Relaxed point defects in ZnGa2GeN4 (Pmn21)

Each is one defect in a periodic cell, named by the atoms that it adds and removes. Nearby atoms may have rearranged, and its site needn't be the most stable one. Unless it was free, the lattice is the bulk crystal's, which may come from another functional.

One interstitial N atom (Ga16Ge8N33Zn8, charge +3), loosely relaxed in r2SCAN:
65
Lattice="6.3952 5.4794 -5.1858 6.3952 -5.4794 -5.1858 -6.3952 5.4794 -5.1858" pbc="T T T"
Ge 6.38 4.077 -13.055
N 4.822 3.571 -12.299
N 7.939 3.574 -12.298
N 3.167 6.466 -12.249
Ge 3.212 0.89 -10.386
Zn 6.384 0.88 -10.376
Ge 9.553 0.891 -10.384
Ga 1.582 3.684 -10.422
Ge 3.191 6.401 -10.373
Ga 1.624 9.1 -10.384
Zn -0.013 0.897 -10.331
Ga 4.773 3.615 -10.338
Ga 7.989 3.616 -10.338
N 1.703 1.832 -9.766
N 3.188 4.617 -9.829
N 4.695 1.794 -9.716
N 8.069 1.794 -9.717
N -0.014 4.444 -9.66
N 1.68 7.28 -9.726
N 6.381 4.399 -9.607
N -0.014 9.916 -9.648
Ga -2.017 2.11 -7.928
Ga 1.997 2.113 -7.932
Ge 6.382 -0.961 -7.801
Zn 3.185 -0.911 -7.794
Zn 9.579 -0.911 -7.793
Ga 4.846 1.773 -7.777
Ga 7.92 1.771 -7.777
Ge -0.013 4.55 -7.805
Zn 3.258 4.62 -7.801
Ga -1.642 7.196 -7.796
Ga 1.618 7.199 -7.796
Ge 6.383 4.489 -7.728
N -0.007 1.415 -7.517
N 4.867 -1.831 -7.152
N 7.897 -1.832 -7.153
N 6.383 0.798 -7.201
N -0.012 6.312 -7.226
N 3.204 0.987 -7.064
N 4.863 3.605 -7.125
N 7.9 3.603 -7.124
N -1.546 3.716 -7.113
N 1.52 3.716 -7.114
N -3.228 6.456 -7.058
N 3.202 6.459 -7.056
N -0.021 0.487 -6.839
Ga 4.783 -1.794 -5.235
Ge 3.176 0.921 -5.187
Zn 6.384 0.882 -5.179
Ga 4.745 3.62 -5.199
Ga -1.612 3.651 -5.158
Ga 1.587 3.652 -5.158
Zn -0.013 0.859 -4.739
N 4.666 -3.646 -4.578
N 3.177 -0.862 -4.642
N -3.214 4.607 -4.626
N 3.188 4.608 -4.625
N -1.706 1.819 -4.526
N 1.679 1.819 -4.527
N 4.689 1.8 -4.54
N -0.013 4.457 -4.479
Zn 3.111 -0.864 -2.612
Ga -1.614 1.826 -2.556
Ga 1.589 1.824 -2.558
N -0.014 0.818 -2.021

One interstitial N atom (Ga16Ge8N33Zn8, charge -1), loosely relaxed in r2SCAN:
65
Lattice="6.3952 5.4794 -5.1858 6.3952 -5.4794 -5.1858 -6.3952 5.4794 -5.1858" pbc="T T T"
Ge 6.357 4.491 -13.015
Zn 3.161 4.621 -12.912
N 7.887 3.641 -12.36
N 4.843 3.661 -12.351
N 3.213 6.567 -12.3
Ge 3.199 0.939 -10.384
Zn 6.392 0.898 -10.389
Ge 9.601 0.963 -10.381
Ga 4.81 3.662 -10.419
Ga 7.986 3.668 -10.417
Ge 3.228 6.466 -10.439
Ga 1.61 9.139 -10.399
Ga 1.585 3.71 -10.101
N 3.288 4.701 -9.936
N 8.077 1.847 -9.769
N -0.152 4.61 -9.826
N 1.682 1.778 -9.7
N 4.699 1.843 -9.741
N 6.399 4.468 -9.678
N 1.702 7.311 -9.75
N -0.01 9.927 -9.699
Ge -0.136 4.726 -7.959
N 1.554 4.128 -7.885
Zn 3.366 4.766 -7.902
Zn 3.212 -0.997 -7.84
Ga 1.638 1.573 -7.76
Ga -1.545 1.85 -7.812
Ga 4.772 1.823 -7.797
Ga 7.996 1.852 -7.832
Ge 6.405 4.542 -7.809
Ga 1.581 7.282 -7.8
Ga -1.669 7.356 -7.818
Ge 6.421 -0.918 -7.745
N 6.409 0.895 -7.279
N 4.901 -1.841 -7.189
N -0.038 0.759 -7.239
N -1.47 3.685 -7.17
N 4.879 3.667 -7.17
N 7.909 3.662 -7.154
N -0.085 6.443 -7.243
N 3.288 0.832 -7.068
N -3.207 6.478 -7.06
N 3.227 6.591 -7.058
N 7.903 -1.816 -7.039
N 1.677 3.141 -6.827
Ga 4.741 -1.812 -5.269
Zn 6.376 1.005 -5.271
Zn 6.389 -4.583 -5.193
Zn 0.024 0.912 -5.205
Ge 3.188 0.919 -5.199
Ga -1.537 3.69 -5.222
Ga 4.743 3.687 -5.231
Ga 1.636 3.604 -5.066
N -3.176 4.622 -4.679
N 4.723 -3.622 -4.563
N 3.17 -0.864 -4.636
N -1.657 1.864 -4.584
N 4.672 1.867 -4.575
N 3.206 4.684 -4.591
N 1.696 1.76 -4.445
N 0.033 4.496 -4.443
Zn 3.193 -0.899 -2.607
Ga -1.561 1.842 -2.639
Ga 1.583 1.837 -2.52
N -0.015 0.833 -2.037

One interstitial N atom (Ga16Ge8N33Zn8, charge -3), loosely relaxed in r2SCAN:
65
Lattice="6.3952 5.4794 -5.1858 6.3952 -5.4794 -5.1858 -6.3952 5.4794 -5.1858" pbc="T T T"
Ge 6.618 4.601 -13.063
Zn 3.274 4.586 -12.959
N 4.978 3.71 -12.326
N 3.199 6.521 -12.239
N 7.877 3.528 -12.134
Zn 0.017 0.904 -10.364
Zn 6.324 0.901 -10.361
Ge 9.565 0.929 -10.379
Ga 4.78 3.64 -10.4
Ga 1.604 3.783 -10.445
Zn 0.001 6.488 -10.357
Ge 3.211 6.488 -10.366
Ge 3.056 0.821 -10.252
Ga 1.683 9.299 -10.262
Ga 7.976 3.636 -10.25
N 1.603 2.042 -9.826
N 3.21 4.699 -9.844
N 4.629 1.808 -9.683
N 8.057 1.784 -9.684
N 0.006 4.582 -9.71
N 1.706 7.38 -9.688
N -0.15 9.93 -9.726
N 6.356 4.457 -9.612
N 2.041 -0.2 -8.833
Ga 1.639 1.658 -7.88
Ge 6.386 -0.9 -7.804
Ga -1.556 1.751 -7.827
Ge 0.091 4.512 -7.841
Zn 3.194 4.571 -7.816
Ga 4.775 1.841 -7.748
Ga 7.979 1.846 -7.744
Ge 6.363 4.547 -7.745
Ga -1.595 7.349 -7.706
Ga 1.582 7.292 -7.739
Zn 3.219 -0.913 -7.548
Zn -3.148 4.616 -7.547
N -1.327 3.53 -7.29
N 7.91 -1.734 -7.188
N -0.013 0.841 -7.173
N 6.38 0.867 -7.215
N 1.577 3.607 -7.166
N 0 6.284 -7.209
N 4.907 -1.821 -7.097
N 7.82 3.638 -7.127
N 4.838 3.673 -7.131
N 3.202 6.474 -7.064
N -3.233 6.658 -7.028
N 3.258 1.103 -6.878
N -2.972 4.521 -5.521
Ga -1.449 3.575 -5.327
Zn 0.011 0.852 -5.179
Ga 1.61 3.638 -5.225
Ga 4.716 3.636 -5.191
Ga 4.793 -1.794 -5.118
Ge 3.198 0.949 -5.063
N 4.681 -3.659 -4.575
N 3.154 4.638 -4.626
N 3.189 -0.851 -4.52
N -1.646 1.823 -4.517
N 1.653 1.839 -4.503
N 4.708 1.846 -4.459
N 0.025 4.469 -4.485
Ga -1.597 1.836 -2.578
Ga 1.585 1.882 -2.56
N -0.011 0.869 -2.036

One interstitial N atom (Ga16Ge8N33Zn8, charge +2, atomic moments summing to 0.8 μB), loosely relaxed in r2SCAN:
65
Lattice="6.3952 5.4794 -5.1858 6.3952 -5.4794 -5.1858 -6.3952 5.4794 -5.1858" pbc="T T T"
Ge 6.382 4.498 -13
Zn 3.207 4.601 -12.943
N 7.906 3.641 -12.35
N 4.872 3.659 -12.34
N 3.213 6.499 -12.284
Ge 3.238 0.908 -10.438
Zn 6.396 0.904 -10.368
Ge 9.591 0.943 -10.396
Ga 1.619 3.641 -10.373
Ga 4.818 3.64 -10.408
Ga 8.003 3.646 -10.408
Ge 3.204 6.442 -10.424
Ga 1.609 9.126 -10.397
N 3.22 4.649 -9.876
N 1.683 1.764 -9.82
N 8.082 1.821 -9.758
N 4.703 1.828 -9.749
N -0.002 4.465 -9.671
N 6.409 4.463 -9.689
N 1.695 7.3 -9.749
N 0.002 9.93 -9.68
Ga 1.658 1.397 -7.974
Ge -0.259 4.691 -7.873
Zn 3.565 4.777 -7.942
Zn 3.228 -0.99 -7.808
Ga -1.582 1.806 -7.824
Ga 4.818 1.815 -7.812
Ga 8 1.815 -7.814
Ge 6.454 4.524 -7.822
Ga 1.6 7.303 -7.816
Ga -1.636 7.35 -7.826
Ge 6.38 -0.92 -7.742
N 2.128 3.392 -7.555
N 0.017 0.821 -7.252
N 6.403 0.859 -7.227
N 4.945 3.64 -7.156
N 7.929 3.632 -7.152
N -0.036 6.383 -7.237
N 4.892 -1.843 -7.13
N 7.906 -1.833 -7.141
N 3.24 0.935 -7.081
N -1.546 3.632 -7.139
N -3.188 6.47 -7.108
N 3.208 6.499 -7.088
N 1.26 3.874 -6.877
Zn 6.36 -4.623 -5.246
Ga 4.777 -1.845 -5.208
Zn 0.006 0.89 -5.2
Ge 3.198 0.923 -5.2
Zn 6.41 0.928 -5.217
Ga 4.8 3.646 -5.216
Ga -1.603 3.65 -5.182
Ga 1.61 3.687 -4.864
N 3.198 -0.854 -4.651
N -3.193 4.624 -4.651
N 4.716 -3.665 -4.569
N -1.675 1.822 -4.567
N 4.704 1.823 -4.577
N 3.222 4.643 -4.64
N 1.687 1.819 -4.549
N -0.034 4.492 -4.422
Zn 3.155 -0.913 -2.629
Ga -1.565 1.839 -2.623
Ga 1.586 1.798 -2.581
N -0.001 0.822 -2.072

One interstitial N atom (Ga16Ge8N33Zn8, charge -2, atomic moments summing to 0.8 μB), loosely relaxed in r2SCAN:
65
Lattice="6.3952 5.4794 -5.1858 6.3952 -5.4794 -5.1858 -6.3952 5.4794 -5.1858" pbc="T T T"
Ge 6.47 4.533 -12.999
Zn 3.224 4.596 -12.957
N 4.908 3.687 -12.304
N 7.857 3.573 -12.175
N 3.206 6.522 -12.236
Zn 6.345 0.908 -10.357
Ge 9.572 0.939 -10.372
Ga 4.766 3.65 -10.37
Ga 1.592 3.782 -10.421
Zn -0.001 6.479 -10.359
Ge 3.21 6.482 -10.363
Zn 0.028 0.906 -10.347
Ge 3.105 0.869 -10.296
Ga 7.971 3.645 -10.27
Ga 1.656 9.266 -10.291
N 1.62 2.032 -9.81
N 3.199 4.698 -9.826
N 4.655 1.82 -9.693
N 8.065 1.803 -9.689
N -0.005 4.58 -9.69
N 1.706 7.375 -9.694
N -0.122 9.932 -9.678
N 6.356 4.465 -9.622
N 2.261 -0.245 -8.988
Ga 1.645 1.709 -7.876
Ge 6.383 -0.902 -7.79
Ga -1.555 1.761 -7.821
Ga 4.773 1.837 -7.75
Ge 0.072 4.532 -7.825
Zn 3.188 4.581 -7.795
Ge 6.36 4.551 -7.754
Ga 7.98 1.847 -7.747
Ga -1.607 7.328 -7.721
Ga 1.584 7.305 -7.748
Zn -3.169 4.599 -7.594
Zn 3.222 -0.918 -7.526
N -1.36 3.552 -7.258
N 7.899 -1.75 -7.165
N 0.019 0.819 -7.214
N 6.38 0.869 -7.214
N 1.556 3.618 -7.156
N -0.003 6.305 -7.206
N 4.909 -1.829 -7.089
N 7.821 3.644 -7.125
N 4.841 3.673 -7.126
N 3.194 6.49 -7.058
N -3.238 6.619 -7.047
N 3.232 1.092 -6.906
N -2.953 4.492 -5.523
Ga -1.417 3.548 -5.291
Zn 0.026 0.855 -5.194
Ga 1.616 3.648 -5.214
Ga 4.732 3.65 -5.185
Ga 4.796 -1.796 -5.119
Ge 3.19 0.958 -5.08
N 4.692 -3.655 -4.565
N 3.164 4.646 -4.622
N 3.184 -0.844 -4.538
N -1.637 1.802 -4.514
N 1.652 1.845 -4.503
N 4.703 1.851 -4.473
N 0.034 4.479 -4.471
Ga -1.593 1.828 -2.571
Ga 1.573 1.876 -2.56
N -0.012 0.862 -2.02

One interstitial Zn atom (Ga16Ge8N32Zn9, charge +2), loosely relaxed in r2SCAN:
65
Lattice="6.3952 5.4794 -5.1858 6.3952 -5.4794 -5.1858 -6.3952 5.4794 -5.1858" pbc="T T T"
Ge 6.37 4.517 -13.005
N 4.865 3.618 -12.39
N 7.881 3.68 -12.324
N 3.184 6.478 -12.236
Ga 1.5 3.694 -10.495
Ga 4.867 3.695 -10.495
Ge 3.184 0.869 -10.431
Zn 6.402 0.904 -10.377
Ga 7.991 3.676 -10.38
Ge 3.184 6.431 -10.364
Ga 1.586 9.128 -10.386
Ge 9.578 1.004 -10.316
Zn 0.005 6.377 -10.342
N 3.184 4.612 -9.884
N 1.715 1.85 -9.702
N 4.652 1.855 -9.701
N 8.051 1.857 -9.704
N -0.021 4.476 -9.663
N 6.389 4.477 -9.662
N 1.674 7.308 -9.717
N -0.01 9.963 -9.683
Zn 3.18 2.991 -8.712
Ge 6.395 -0.962 -7.82
Zn 3.185 -0.915 -7.79
Zn 9.58 -0.894 -7.8
Ga -1.632 1.829 -7.769
Ga 8 1.83 -7.768
Ge -0.009 4.534 -7.796
Ge 6.378 4.536 -7.795
Ga -1.607 7.262 -7.813
Ga 1.558 7.346 -7.782
Ga 1.452 1.695 -7.682
Ga 4.917 1.7 -7.684
Zn 3.183 4.834 -7.43
N 7.901 -1.861 -7.204
N -0.095 0.792 -7.191
N 6.463 0.792 -7.192
N 1.527 3.621 -7.16
N 4.844 3.623 -7.159
N -0.004 6.316 -7.223
N 4.884 -1.799 -7.138
N 3.185 1.016 -7.078
N -1.508 3.648 -7.137
N 7.878 3.649 -7.136
N -3.209 6.463 -7.092
N 3.185 6.661 -6.999
Zn 6.361 -4.574 -5.192
Ga 4.771 -1.803 -5.193
Zn -0.034 0.899 -5.154
Ge 3.183 0.934 -5.192
Ga -1.614 3.647 -5.202
Ga 1.588 3.658 -5.173
Ga 4.779 3.658 -5.175
N 3.183 4.664 -4.672
N 3.183 -0.84 -4.639
N 1.669 1.825 -4.568
N 4.698 1.825 -4.569
N -3.211 4.608 -4.637
N 4.711 -3.624 -4.519
N -1.703 1.829 -4.529
N -0.019 4.482 -4.498
Zn 3.184 -0.928 -2.609
Ga 1.583 1.783 -2.626
Ga -1.583 1.866 -2.595
N -0.02 0.838 -2.037

One interstitial Ga atom (Ga17Ge8N32Zn8, charge +3), loosely relaxed in r2SCAN:
65
Lattice="6.3952 5.4794 -5.1858 6.3952 -5.4794 -5.1858 -6.3952 5.4794 -5.1858" pbc="T T T"
Zn 3.227 4.573 -12.96
Ge 6.394 4.416 -12.864
N 4.85 3.609 -12.268
N 7.939 3.609 -12.268
N 3.178 6.469 -12.276
Ge 3.185 0.949 -10.389
Zn 6.394 0.93 -10.369
Ge 9.603 0.948 -10.389
Ge 3.198 6.451 -10.41
Ga 1.618 9.104 -10.362
Ga 4.812 3.651 -10.335
Ga 7.976 3.652 -10.335
Ga 1.731 3.826 -10.259
N 1.632 1.891 -9.768
N 3.282 4.703 -9.771
N 4.678 1.833 -9.718
N 8.11 1.833 -9.718
N -0.001 4.462 -9.663
N 1.696 7.286 -9.721
Zn -0.002 0.684 -9.605
N 6.394 4.49 -9.629
N -0.001 9.768 -9.561
Zn 3.165 -0.906 -7.774
Ge 6.395 -0.882 -7.813
Ga 4.808 1.836 -7.787
Ga 7.98 1.836 -7.787
Ge 6.394 4.543 -7.751
Ge -0.001 4.552 -7.776
Ga -1.589 7.273 -7.777
Ga 1.587 7.273 -7.778
Ga -1.625 1.85 -7.723
Ga 1.622 1.849 -7.723
Zn -3.227 4.584 -7.737
Zn 3.225 4.585 -7.737
N -0.001 0.808 -7.308
N 6.394 0.86 -7.217
N -1.518 3.671 -7.15
N 1.517 3.671 -7.151
N -0.001 6.32 -7.217
N 3.216 0.989 -7.091
N 4.889 3.658 -7.11
N 7.9 3.658 -7.11
N -3.198 6.481 -7.066
N 3.196 6.482 -7.065
N 4.983 -1.919 -7.05
N 7.807 -1.918 -7.05
Ga 6.396 -3.147 -6.071
Zn -0.001 0.897 -5.196
Zn 6.394 0.93 -5.188
Ge 3.196 0.97 -5.225
Ga 4.776 3.624 -5.176
Ga -1.607 3.717 -5.211
Ga 1.604 3.718 -5.211
Ga 4.662 -1.655 -5.076
N 4.76 -3.589 -4.581
N 3.112 -0.777 -4.585
N -1.686 1.874 -4.641
N 1.685 1.874 -4.642
N -3.212 4.653 -4.611
N 3.21 4.652 -4.612
N 4.697 1.807 -4.535
N -0.001 4.496 -4.474
Ga -1.711 1.782 -2.759
Ga 1.709 1.783 -2.76
N -0.001 0.921 -2.18

One interstitial Ga atom (Ga17Ge8N32Zn8, charge +1), loosely relaxed in r2SCAN:
65
Lattice="6.3952 5.4794 -5.1858 6.3952 -5.4794 -5.1858 -6.3952 5.4794 -5.1858" pbc="T T T"
Ge 6.462 4.543 -12.996
Zn 3.197 4.59 -12.932
N 4.934 3.621 -12.471
N 7.92 3.626 -12.307
N 3.197 6.527 -12.31
Ga 1.443 3.661 -10.59
Ga 4.947 3.658 -10.587
Ge 3.198 0.891 -10.408
Zn 6.405 0.888 -10.393
Ga 8.013 3.661 -10.367
Zn 0.009 6.369 -10.361
Ge 3.196 6.428 -10.441
Ga 1.621 9.119 -10.396
Ge 9.592 1.004 -10.3
N 3.194 4.582 -10.325
N 1.696 1.856 -9.751
N 4.702 1.852 -9.753
N 8.051 1.838 -9.713
N -0.007 4.462 -9.651
N 6.399 4.461 -9.65
N 1.697 7.287 -9.732
N 0.071 9.977 -9.652
Ga 3.193 3.357 -8.846
Zn 3.197 -0.935 -7.779
Ge 6.328 -0.935 -7.811
Ga -1.581 1.832 -7.782
Ga 7.975 1.832 -7.781
Ge -0.019 4.524 -7.761
Ge 6.414 4.524 -7.76
Ga -1.584 7.244 -7.801
Ga 1.601 7.283 -7.786
Ga 1.567 1.793 -7.7
Ga 4.825 1.797 -7.701
N 7.855 -1.859 -7.288
N -0.013 0.822 -7.208
N 6.407 0.823 -7.209
N 0.01 6.309 -7.234
N 4.869 -1.853 -7.123
N -1.542 3.651 -7.145
N 7.938 3.652 -7.144
N -3.198 6.484 -7.071
N 3.197 0.947 -7.046
N 1.359 3.601 -6.966
N 5.039 3.601 -6.961
Zn 3.2 4.595 -6.989
N 3.198 6.542 -7
Zn 6.385 -4.59 -5.207
Ga 4.776 -1.819 -5.183
Zn -0.011 0.888 -5.175
Ge 3.197 0.909 -5.184
Ga -1.621 3.639 -5.21
Ga 1.523 3.62 -5.051
Ga 4.873 3.62 -5.049
N 3.197 4.634 -4.683
N 3.197 -0.86 -4.615
N -3.198 4.617 -4.626
N 4.739 -3.641 -4.528
N -1.699 1.807 -4.547
N 1.684 1.78 -4.536
N 4.709 1.78 -4.534
N -0.071 4.496 -4.468
Zn 3.198 -0.912 -2.599
Ga -1.601 1.804 -2.601
Ga 1.584 1.764 -2.617
N -0.01 0.83 -2.048

One interstitial Ga atom (Ga17Ge8N32Zn8, charge +2, atomic moments summing to 0.8 μB), loosely relaxed in r2SCAN:
65
Lattice="6.3952 5.4794 -5.1858 6.3952 -5.4794 -5.1858 -6.3952 5.4794 -5.1858" pbc="T T T"
Zn 3.208 4.571 -12.961
Ge 6.394 4.447 -12.875
N 4.853 3.626 -12.28
N 7.936 3.626 -12.28
N 3.148 6.458 -12.253
Ge 3.214 0.945 -10.361
Zn 6.395 0.917 -10.368
Ge 9.575 0.945 -10.361
Zn -0.001 6.419 -10.364
Ge 3.158 6.426 -10.4
Ga 1.607 9.134 -10.362
Ga 4.795 3.648 -10.347
Ga 7.993 3.648 -10.347
Ga 1.671 3.751 -10.261
N 3.24 4.673 -9.78
N 4.718 1.829 -9.718
N 8.071 1.829 -9.718
N 6.394 4.465 -9.666
N 1.685 7.314 -9.71
Zn -0.001 0.802 -9.585
N 1.755 1.871 -9.648
N -0.001 4.52 -9.634
N -0.001 9.847 -9.574
Zn 3.186 -0.908 -7.775
Ge 6.394 -0.889 -7.812
Ga 4.815 1.835 -7.786
Ga 7.973 1.835 -7.786
Ge 6.394 4.53 -7.793
Ge -0.001 4.561 -7.765
Ga -1.581 7.286 -7.769
Ga 1.58 7.286 -7.769
Ga -1.658 1.849 -7.677
Ga 1.656 1.849 -7.677
Zn -3.217 4.584 -7.746
Zn 3.215 4.584 -7.745
N -0.001 0.828 -7.29
N 6.394 0.855 -7.209
N -0.001 6.329 -7.201
N 4.933 -1.89 -7.104
N 7.855 -1.891 -7.103
N 3.246 0.979 -7.067
N -1.516 3.68 -7.131
N 1.514 3.68 -7.131
N 4.891 3.661 -7.117
N 7.897 3.661 -7.117
N -3.189 6.485 -7.052
N 3.188 6.485 -7.052
Ga 6.395 -3.246 -6.183
Zn -0.001 0.893 -5.18
Ge 3.234 0.947 -5.215
Ga -1.612 3.707 -5.204
Ga 1.61 3.708 -5.204
Ga 4.787 3.654 -5.176
Ga 4.723 -1.728 -5.076
N -1.712 1.855 -4.663
N 1.71 1.855 -4.663
N 3.153 -0.806 -4.595
N -3.205 4.645 -4.617
N 3.203 4.645 -4.616
N 4.638 -3.608 -4.462
N 4.708 1.834 -4.524
N -0.001 4.479 -4.473
Ga -1.742 1.793 -2.783
Ga 1.74 1.793 -2.783
N -0.001 0.903 -2.354

One interstitial Ge atom (Ga16Ge9N32Zn8, charge +4), loosely relaxed in r2SCAN:
65
Lattice="6.3952 5.4794 -5.1858 6.3952 -5.4794 -5.1858 -6.3952 5.4794 -5.1858" pbc="T T T"
Zn 3.286 4.595 -12.976
Ge 6.393 4.397 -12.86
N 4.85 3.599 -12.26
N 7.937 3.599 -12.261
N 3.18 6.467 -12.286
Ge 3.188 0.949 -10.4
Zn 6.395 0.936 -10.365
Ge 9.601 0.948 -10.401
Ge 3.194 6.453 -10.418
Ga 1.616 9.102 -10.362
Ga 4.812 3.653 -10.328
Ga 7.975 3.654 -10.329
Ga 1.731 3.849 -10.232
N 1.611 1.901 -9.799
N 3.289 4.711 -9.771
N 4.67 1.836 -9.716
N 8.121 1.837 -9.717
N -0.001 4.475 -9.654
N 1.697 7.287 -9.723
N 6.394 4.5 -9.618
N -0.001 9.765 -9.559
Zn 0.005 0.68 -9.547
Zn 3.105 -0.882 -7.791
Ge 6.394 -0.882 -7.815
Ga 4.81 1.834 -7.789
Ga 7.98 1.835 -7.79
Ge -0.001 4.558 -7.768
Ga -1.584 7.266 -7.78
Ga 1.582 7.266 -7.781
Ga -1.618 1.855 -7.711
Ga 1.618 1.856 -7.709
Ge 6.393 4.526 -7.744
Zn -3.23 4.578 -7.737
Zn 3.228 4.578 -7.738
N 0 0.8 -7.317
N 6.395 0.853 -7.215
N -1.52 3.672 -7.155
N 1.518 3.673 -7.152
N -0.001 6.321 -7.209
N 3.215 0.988 -7.098
N 4.887 3.655 -7.107
N 7.901 3.656 -7.107
N -3.194 6.473 -7.071
N 3.192 6.473 -7.072
N 5.03 -1.971 -7.005
N 7.756 -1.972 -7.004
Ge 6.39 -3.163 -6.098
Zn -0.001 0.898 -5.2
Zn 6.394 0.94 -5.188
Ge 3.198 0.975 -5.231
Ga 4.778 3.622 -5.176
Ga -1.607 3.725 -5.215
Ga 1.605 3.725 -5.213
Ga 4.661 -1.627 -5.044
N -1.686 1.878 -4.657
N 1.684 1.878 -4.654
N 4.788 -3.578 -4.619
N 3.102 -0.768 -4.584
N -3.213 4.656 -4.611
N 3.211 4.656 -4.611
N 4.696 1.807 -4.536
N -0.002 4.498 -4.47
Ga -1.749 1.779 -2.79
Ga 1.744 1.778 -2.786
N -0.002 0.942 -2.184

One interstitial Ge atom (Ga16Ge9N32Zn8, charge +2), loosely relaxed in r2SCAN:
65
Lattice="6.3952 5.4794 -5.1858 6.3952 -5.4794 -5.1858 -6.3952 5.4794 -5.1858" pbc="T T T"
Ge 6.451 4.533 -13.007
Zn 3.197 4.581 -12.959
N 4.92 3.619 -12.475
N 7.915 3.633 -12.313
N 3.197 6.495 -12.286
Ga 1.42 3.662 -10.604
Ga 4.974 3.663 -10.604
Ge 3.197 0.879 -10.419
Zn 6.415 0.895 -10.392
Ga 8.016 3.669 -10.372
Zn 0.015 6.368 -10.354
Ge 3.198 6.431 -10.418
Ga 1.622 9.116 -10.395
Ge 9.592 1.026 -10.294
N 3.197 4.563 -10.224
N 8.05 1.849 -9.706
N 1.716 1.877 -9.73
N 4.678 1.877 -9.729
N -0.009 4.466 -9.653
N 6.403 4.467 -9.654
N 1.696 7.286 -9.728
N 0.064 9.978 -9.667
Ge 3.197 3.302 -8.815
Zn 3.197 -0.935 -7.78
Ge 6.339 -0.946 -7.822
Ga -1.594 1.826 -7.773
Ga 7.988 1.826 -7.773
Ge -0.024 4.528 -7.769
Ge 6.418 4.528 -7.77
Ga -1.588 7.241 -7.812
Ga 1.596 7.291 -7.784
Ga 1.53 1.753 -7.678
Ga 4.865 1.754 -7.678
N 7.869 -1.86 -7.289
N -0.036 0.806 -7.203
N 6.43 0.806 -7.203
N 0.006 6.31 -7.229
N 4.875 -1.846 -7.127
N 3.197 0.966 -7.059
N -1.534 3.645 -7.143
N 7.929 3.645 -7.142
N -3.198 6.479 -7.076
N 1.398 3.608 -7.016
N 4.996 3.608 -7.016
N 3.198 6.558 -6.999
Zn 3.197 4.63 -6.936
Zn 6.374 -4.586 -5.207
Ga 4.773 -1.811 -5.186
Zn -0.015 0.888 -5.169
Ge 3.197 0.917 -5.19
Ga -1.623 3.637 -5.21
Ga 1.525 3.623 -5.07
Ga 4.87 3.623 -5.07
N 3.197 4.644 -4.699
N 3.197 -0.85 -4.622
N -3.198 4.617 -4.626
N 4.739 -3.631 -4.52
N -1.696 1.806 -4.542
N 1.682 1.789 -4.548
N 4.712 1.789 -4.549
N -0.065 4.499 -4.482
Zn 3.197 -0.919 -2.603
Ga -1.597 1.811 -2.598
Ga 1.587 1.761 -2.626
N -0.007 0.831 -2.043

One interstitial Ge atom (Ga16Ge9N32Zn8, charge +3, atomic moments summing to 0.8 μB), loosely relaxed in r2SCAN:
65
Lattice="6.3952 5.4794 -5.1858 6.3952 -5.4794 -5.1858 -6.3952 5.4794 -5.1858" pbc="T T T"
Zn 3.23 4.574 -12.962
Ge 6.394 4.438 -12.876
N 4.854 3.619 -12.276
N 7.934 3.618 -12.276
N 3.147 6.455 -12.266
Ge 3.22 0.942 -10.365
Zn 6.395 0.923 -10.37
Ge 9.569 0.942 -10.367
Zn -0.001 6.414 -10.364
Ge 3.159 6.432 -10.411
Ga 1.607 9.13 -10.356
Ga 4.803 3.653 -10.342
Ga 7.984 3.653 -10.343
Ga 1.698 3.771 -10.229
N 3.258 4.686 -9.776
N 4.714 1.835 -9.717
N 8.076 1.835 -9.717
N 1.741 1.875 -9.674
N 1.685 7.309 -9.713
Zn 0.003 0.799 -9.563
N -0.001 4.498 -9.641
N 6.394 4.484 -9.647
N -0.001 9.849 -9.577
Zn 3.162 -0.906 -7.776
Ge 6.395 -0.875 -7.823
Ga 4.817 1.839 -7.787
Ga 7.972 1.84 -7.788
Ge 6.394 4.523 -7.777
Ge -0.001 4.554 -7.764
Ga -1.576 7.279 -7.771
Ga 1.573 7.279 -7.771
Ga -1.654 1.846 -7.681
Ga 1.654 1.846 -7.679
Zn -3.221 4.582 -7.74
Zn 3.219 4.581 -7.741
N -0.001 0.823 -7.301
N 6.395 0.856 -7.208
N -0.001 6.32 -7.205
N 4.974 -1.93 -7.071
N 7.817 -1.929 -7.072
N 3.247 0.975 -7.077
N -1.52 3.674 -7.141
N 1.518 3.674 -7.14
N 4.89 3.665 -7.109
N 7.898 3.665 -7.109
N -3.184 6.479 -7.052
N 3.182 6.479 -7.054
Ge 6.39 -3.206 -6.202
Zn -0.001 0.895 -5.192
Ge 3.234 0.953 -5.223
Ga -1.61 3.711 -5.212
Ga 1.608 3.712 -5.211
Ga 4.786 3.651 -5.17
Ga 4.694 -1.705 -5.041
N -1.709 1.858 -4.674
N 1.706 1.859 -4.673
N 3.133 -0.793 -4.589
N -3.2 4.644 -4.609
N 3.199 4.644 -4.609
N 4.655 -3.604 -4.493
N 4.709 1.83 -4.526
N -0.001 4.482 -4.476
Ga -1.78 1.785 -2.809
Ga 1.776 1.786 -2.806
N -0.002 0.931 -2.324
